Relaxed structures: Pnma PtSi(100) on P63mc AlN(0001)B

3 cells of PtSi(100) on 8 of AlN(0001)B, with [001] along [11-20]; the film is strained by +4.6% and −0.7% in the plane and −1.8% along its normal. The learned potential PET-MAD placed the film on the substrate, for up to three pairs of terminations. DFT then relaxed up to 6 Å on each side of the interface, with the rest of the substrate held and the rest of the film rigid, and the same atoms of each slab alone.

The interface (72 Al, 72 N, 30 Pt and 30 Si atoms), relaxed in r2SCAN+rVV10:
204
Lattice="6.2031 0 0 0 10.7442 0 0 0 50.4" pbc="T T F"
Al 1.517 0.88 7.618
Al 4.677 0.877 7.616
Al 3.097 3.615 7.617
Al 1.576 6.249 7.616
Al 4.619 6.252 7.618
Al 6.199 8.987 7.617
N 3.099 1.79 7.839
N 6.2 7.162 7.839
N 6.198 1.747 7.871
N 1.583 4.497 7.871
N 4.606 4.501 7.873
N 3.096 7.119 7.871
N 1.505 9.873 7.873
N 4.684 9.869 7.871
Al 6.202 1.835 9.727
Al 1.512 4.454 9.727
Al 4.692 4.454 9.727
Al 3.101 7.207 9.727
Al 1.59 9.826 9.727
Al 4.613 9.826 9.727
Al 3.101 1.791 9.85
Al 0 7.164 9.85
N 1.55 0.896 10.34
N 4.652 0.895 10.341
N 3.101 3.581 10.34
N 1.55 6.267 10.341
N 4.652 6.268 10.34
N 6.202 8.953 10.34
N 0.001 3.58 10.387
N 3.102 8.952 10.387
Al 1.551 0.895 12.251
Al 4.652 0.895 12.251
Al 0 3.581 12.251
Al 3.102 3.581 12.251
Al 1.551 6.267 12.251
Al 4.652 6.267 12.251
Al 0 8.954 12.251
Al 3.102 8.954 12.251
N 0 1.791 12.839
N 3.102 1.791 12.839
N 1.551 4.477 12.839
N 4.652 4.477 12.839
N 0 7.163 12.839
N 3.102 7.163 12.839
N 1.551 9.849 12.839
N 4.652 9.849 12.839
Al 0 1.791 14.737
Al 3.102 1.791 14.737
Al 1.551 4.477 14.737
Al 4.652 4.477 14.737
Al 0 7.163 14.737
Al 3.102 7.163 14.737
Al 1.551 9.849 14.737
Al 4.652 9.849 14.737
N 1.551 0.895 15.325
N 4.652 0.895 15.325
N 0 3.581 15.325
N 3.102 3.581 15.325
N 1.551 6.267 15.325
N 4.652 6.267 15.325
N 0 8.954 15.325
N 3.102 8.954 15.325
Al 1.551 0.895 17.223
Al 4.652 0.895 17.223
Al 0 3.581 17.223
Al 3.102 3.581 17.223
Al 1.551 6.267 17.223
Al 4.652 6.267 17.223
Al 0 8.954 17.223
Al 3.102 8.954 17.223
N 0 1.791 17.811
N 3.102 1.791 17.811
N 1.551 4.477 17.811
N 4.652 4.477 17.811
N 0 7.163 17.811
N 3.102 7.163 17.811
N 1.551 9.849 17.811
N 4.652 9.849 17.811
Al 0 1.791 19.709
Al 3.102 1.791 19.709
Al 1.551 4.477 19.709
Al 4.652 4.477 19.709
Al 0 7.163 19.709
Al 3.102 7.163 19.709
Al 1.551 9.849 19.709
Al 4.652 9.849 19.709
N 1.551 0.895 20.297
N 4.652 0.895 20.297
N 0 3.581 20.297
N 3.102 3.581 20.297
N 1.551 6.267 20.297
N 4.652 6.267 20.297
N 0 8.954 20.297
N 3.102 8.954 20.297
Al 1.551 0.895 22.195
Al 4.652 0.895 22.195
Al 0 3.581 22.195
Al 3.102 3.581 22.195
Al 1.551 6.267 22.195
Al 4.652 6.267 22.195
Al 0 8.954 22.195
Al 3.102 8.954 22.195
N 0 1.791 22.783
N 3.102 1.791 22.783
N 1.551 4.477 22.783
N 4.652 4.477 22.783
N 0 7.163 22.783
N 3.102 7.163 22.783
N 1.551 9.849 22.783
N 4.652 9.849 22.783
Al 1.538 9.87 24.639
Al 3.09 1.774 24.735
Al 6.198 1.778 24.696
Al 1.551 4.502 24.673
Al 4.653 4.459 24.664
Al 3.089 7.165 24.671
Al 6.202 7.161 24.677
Al 4.653 9.867 24.673
N 3.083 3.599 25.246
N 4.642 6.246 25.209
N 0.015 8.965 25.216
N 3.075 8.976 25.214
N 1.516 0.87 25.333
N 4.664 0.889 25.313
N 0.024 3.583 25.31
N 1.546 6.284 25.323
Al 3.083 3.531 27.121
Al 4.628 6.223 27.073
Al 0.001 8.978 27.074
Al 3.074 8.994 27.07
Al 0.031 3.619 27.194
Al 1.545 6.429 27.245
Al 4.576 0.831 27.261
Al 1.569 0.892 27.273
N 3.077 1.799 27.653
N 4.635 4.437 27.687
N 6.072 7.223 27.69
N 3.197 7.252 27.72
N 4.648 9.735 27.709
N 6.177 1.817 27.862
N 1.599 4.592 27.872
N 1.535 9.789 27.884
Al 4.597 8.088 28.916
Al 4.44 4.12 29.484
Si 6.046 1.881 29.614
Si 1.709 4.963 29.634
Si 1.537 9.461 29.692
Pt 0.171 3.857 30.946
Pt 6.19 7.792 30.881
Pt 0.178 0.147 31.011
Pt 4.026 2.062 31.019
Pt 3.669 5.783 31.013
Pt 3.636 9.2 30.965
Si 2.445 0.378 31.726
Si 2.217 7.521 31.708
Si 2.516 3.78 31.847
Si 5.571 5.793 32.509
Si 5.626 2.066 32.744
Si 5.488 9.238 32.669
Pt 0.754 3.936 33.648
Pt 0.784 0.282 33.699
Pt 3.224 2.112 33.728
Pt 3.22 5.709 33.718
Pt 0.77 7.474 33.657
Pt 3.229 9.285 33.736
Si 4.588 0.317 34.684
Si 4.59 3.929 34.662
Si 4.591 7.473 34.663
Si 1.482 2.097 35.408
Si 1.482 5.679 35.408
Si 1.482 9.26 35.408
Pt 0.093 0.319 36.399
Pt 3.84 2.104 36.443
Pt 0.093 3.901 36.399
Pt 3.84 5.685 36.443
Pt 0.093 7.482 36.399
Pt 3.84 9.267 36.443
Si 2.454 0.321 37.429
Si 2.454 3.902 37.429
Si 2.454 7.484 37.429
Si 5.508 2.108 38.221
Si 5.508 5.69 38.221
Si 5.508 9.271 38.221
Pt 0.705 0.321 39.099
Pt 0.705 3.903 39.099
Pt 0.705 7.484 39.099
Pt 3.165 2.115 39.179
Pt 3.165 5.696 39.179
Pt 3.165 9.278 39.179
Si 4.566 0.322 40.303
Si 4.566 3.903 40.303
Si 4.566 7.485 40.303
Si 1.5 2.105 41.01
Si 1.5 5.686 41.01
Si 1.5 9.267 41.01
Pt 0.218 0.314 41.876
Pt 0.218 3.895 41.876
Pt 0.218 7.477 41.876
Pt 3.797 2.105 41.978
Pt 3.797 5.686 41.978
Pt 3.797 9.268 41.978
Si 2.457 0.316 42.814
Si 2.457 3.898 42.814
Si 2.457 7.479 42.814

The strained slab of Pnma PtSi(100) alone (30 Pt and 30 Si atoms), relaxed in r2SCAN+rVV10:
60
Lattice="6.2031 0 0 0 10.7442 0 0 0 26.88" pbc="T T F"
Si 5.919 2.013 6.868
Si 1.572 9.144 7.05
Si 1.488 5.678 7.16
Pt 0.018 10.705 7.905
Pt 0.02 4 8.035
Pt 0.147 7.466 7.975
Pt 3.912 2.023 8.224
Pt 3.634 5.605 8.171
Pt 3.672 9.252 8.155
Si 2.281 0.368 8.77
Si 2.321 3.716 8.81
Si 2.406 7.451 9.007
Si 5.527 5.752 9.718
Si 5.533 9.235 9.755
Si 5.563 2.148 9.863
Pt 0.779 0.376 10.757
Pt 0.78 3.956 10.802
Pt 0.781 7.504 10.826
Pt 3.168 2.182 10.918
Pt 3.207 5.764 10.921
Pt 3.188 9.31 10.913
Si 4.579 0.361 11.768
Si 4.581 3.948 11.779
Si 4.592 7.528 11.785
Si 1.436 2.118 12.565
Si 1.436 5.699 12.565
Si 1.436 9.281 12.565
Pt 0.047 0.34 13.556
Pt 3.794 2.125 13.6
Pt 0.047 3.921 13.556
Pt 3.794 5.706 13.6
Pt 0.047 7.503 13.556
Pt 3.794 9.287 13.6
Si 2.408 0.342 14.587
Si 2.408 3.923 14.587
Si 2.408 7.505 14.587
Si 5.462 2.129 15.379
Si 5.462 5.711 15.379
Si 5.462 9.292 15.379
Pt 0.658 0.342 16.256
Pt 3.119 2.136 16.336
Pt 0.658 3.924 16.256
Pt 3.119 5.717 16.336
Pt 0.658 7.505 16.256
Pt 3.119 9.298 16.336
Si 4.52 0.343 17.461
Si 4.52 3.924 17.461
Si 4.52 7.505 17.461
Si 1.454 2.125 18.167
Si 1.454 5.707 18.167
Si 1.454 9.288 18.167
Pt 0.172 0.335 19.033
Pt 0.172 3.916 19.033
Pt 0.172 7.497 19.033
Pt 3.751 2.126 19.136
Pt 3.751 5.707 19.136
Pt 3.751 9.289 19.136
Si 2.411 0.337 19.971
Si 2.411 3.918 19.971
Si 2.411 7.5 19.971

The interface (72 Al, 72 N, 30 Pt and 30 Si atoms), relaxed in r2SCAN+rVV10:
204
Lattice="6.2031 0 0 0 10.7442 0 0 0 50.4" pbc="T T F"
N 3.1 5.369 7.282
N 6.202 10.741 7.282
Al 1.361 0.788 8.366
Al 4.839 0.787 8.364
Al 3.099 3.798 8.366
Al 1.738 6.159 8.364
Al 4.463 6.16 8.366
Al 6.201 9.17 8.366
N 3.099 1.789 8.729
N 6.2 7.161 8.729
Al 6.2 3.582 8.992
Al 3.099 8.954 8.992
N 6.2 1.818 9.198
N 1.525 4.463 9.2
N 4.672 4.463 9.201
N 3.098 7.19 9.198
N 1.571 9.835 9.201
N 4.627 9.835 9.2
Al 3.1 1.791 10.841
Al 6.201 7.163 10.841
Al 6.202 1.767 11.065
Al 1.572 4.49 11.066
Al 4.63 4.489 11.067
Al 3.1 7.139 11.065
Al 1.529 9.861 11.067
Al 4.673 9.862 11.066
N 1.576 0.911 11.59
N 4.624 0.911 11.59
N 3.1 3.551 11.59
N 6.202 3.581 11.608
N 1.522 6.284 11.59
N 4.677 6.283 11.59
N 6.202 8.923 11.59
N 3.101 8.953 11.608
Al 1.551 0.895 13.493
Al 4.652 0.895 13.493
Al 0 3.581 13.493
Al 3.102 3.581 13.493
Al 1.551 6.267 13.493
Al 4.652 6.267 13.493
Al 0 8.954 13.493
Al 3.102 8.954 13.493
N 0 1.791 14.082
N 3.102 1.791 14.082
N 1.551 4.477 14.082
N 4.652 4.477 14.082
N 0 7.163 14.082
N 3.102 7.163 14.082
N 1.551 9.849 14.082
N 4.652 9.849 14.082
Al 0 1.791 15.979
Al 3.102 1.791 15.979
Al 1.551 4.477 15.979
Al 4.652 4.477 15.979
Al 0 7.163 15.979
Al 3.102 7.163 15.979
Al 1.551 9.849 15.979
Al 4.652 9.849 15.979
N 1.551 0.895 16.568
N 4.652 0.895 16.568
N 0 3.581 16.568
N 3.102 3.581 16.568
N 1.551 6.267 16.568
N 4.652 6.267 16.568
N 0 8.954 16.568
N 3.102 8.954 16.568
Al 1.551 0.895 18.465
Al 4.652 0.895 18.465
Al 0 3.581 18.465
Al 3.102 3.581 18.465
Al 1.551 6.267 18.465
Al 4.652 6.267 18.465
Al 0 8.954 18.465
Al 3.102 8.954 18.465
N 0 1.791 19.053
N 3.102 1.791 19.053
N 1.551 4.477 19.053
N 4.652 4.477 19.053
N 0 7.163 19.053
N 3.102 7.163 19.053
N 1.551 9.849 19.053
N 4.652 9.849 19.053
Al 0 1.791 20.951
Al 3.102 1.791 20.951
Al 1.551 4.477 20.951
Al 4.652 4.477 20.951
Al 0 7.163 20.951
Al 3.102 7.163 20.951
Al 1.551 9.849 20.951
Al 4.652 9.849 20.951
N 1.551 0.895 21.539
N 4.652 0.895 21.539
N 0 3.581 21.539
N 3.102 3.581 21.539
N 1.551 6.267 21.539
N 4.652 6.267 21.539
N 0 8.954 21.539
N 3.102 8.954 21.539
Al 1.551 0.895 23.437
Al 4.652 0.895 23.437
Al 0 3.581 23.437
Al 3.102 3.581 23.437
Al 1.551 6.267 23.437
Al 4.652 6.267 23.437
Al 0 8.954 23.437
Al 3.102 8.954 23.437
N 3.11 1.802 24.029
N 6.195 1.796 24.01
N 1.552 4.474 24.042
N 0.001 7.151 24.028
N 3.107 7.155 24.043
N 1.556 9.844 24.028
N 4.648 9.856 23.986
N 4.651 4.476 24.057
Al 3.104 1.81 25.927
Al 6.198 1.779 25.889
Al 1.566 4.476 25.937
Al 0.004 7.147 25.922
Al 3.135 7.153 25.947
Al 4.636 9.852 25.853
Al 4.646 4.48 25.964
Al 1.571 9.845 25.953
N 1.547 0.925 26.412
N 6.161 8.957 26.398
N 4.654 0.876 26.512
N 0.011 3.567 26.526
N 1.566 6.258 26.545
N 3.153 8.941 26.495
N 3.096 3.591 26.593
N 4.682 6.254 26.581
Al 6.195 9.071 28.246
Al 1.592 0.85 28.284
Al 4.591 0.86 28.421
Al 0.035 3.509 28.385
Al 1.6 6.322 28.448
Al 3.087 8.966 28.434
Al 3.058 3.509 28.54
Al 4.7 6.307 28.5
N 1.542 9.844 28.641
N 0.005 1.699 28.931
N 3.063 1.715 28.925
N 0.074 7.324 28.911
N 4.654 4.429 28.998
N 3.152 7.193 28.974
Pt 1.412 4.509 30.195
Pt 4.762 9.854 30.36
Si 0.285 8.041 30.548
Si 0.122 1.077 30.599
Si 5.214 4.265 30.651
Pt 2.485 0.885 31.095
Pt 2.969 7.621 31.148
Pt 5.604 6.265 31.761
Pt 4.73 2.34 31.964
Si 1.735 9.584 32.018
Si 2.021 3.018 32.072
Si 1.848 5.827 32.229
Si 4.823 8.31 32.609
Si 4.872 0.075 32.661
Si 5.094 4.361 33.182
Pt 2.827 0.708 34.007
Pt 0.47 2.648 34.038
Pt 2.785 7.92 33.992
Pt 0.319 9.634 33.973
Pt 2.85 4.286 34.064
Pt 0.44 6.04 34.212
Si 4.223 2.452 34.95
Si 4.178 6.151 34.975
Si 4.136 9.674 34.979
Si 1.039 0.704 35.744
Si 1.039 4.285 35.744
Si 1.039 7.867 35.744
Pt 5.854 2.507 36.735
Pt 5.854 6.089 36.735
Pt 5.854 9.67 36.735
Pt 3.397 0.711 36.779
Pt 3.397 4.292 36.779
Pt 3.397 7.873 36.779
Si 2.011 2.509 37.765
Si 2.011 6.09 37.765
Si 2.011 9.672 37.765
Si 5.065 0.715 38.557
Si 5.065 4.297 38.557
Si 5.065 7.878 38.557
Pt 0.262 2.51 39.435
Pt 0.262 6.091 39.435
Pt 0.262 9.672 39.435
Pt 2.722 0.722 39.515
Pt 2.722 4.303 39.515
Pt 2.722 7.884 39.515
Si 4.123 2.51 40.639
Si 4.123 6.091 40.639
Si 4.123 9.673 40.639
Si 1.057 0.711 41.346
Si 1.057 4.293 41.346
Si 1.057 7.874 41.346
Pt 5.978 2.502 42.212
Pt 5.978 6.083 42.212
Pt 5.978 9.665 42.212
Pt 3.354 0.712 42.314
Pt 3.354 4.293 42.314
Pt 3.354 7.875 42.314
Si 2.014 2.504 43.15
Si 2.014 6.086 43.15
Si 2.014 9.667 43.15
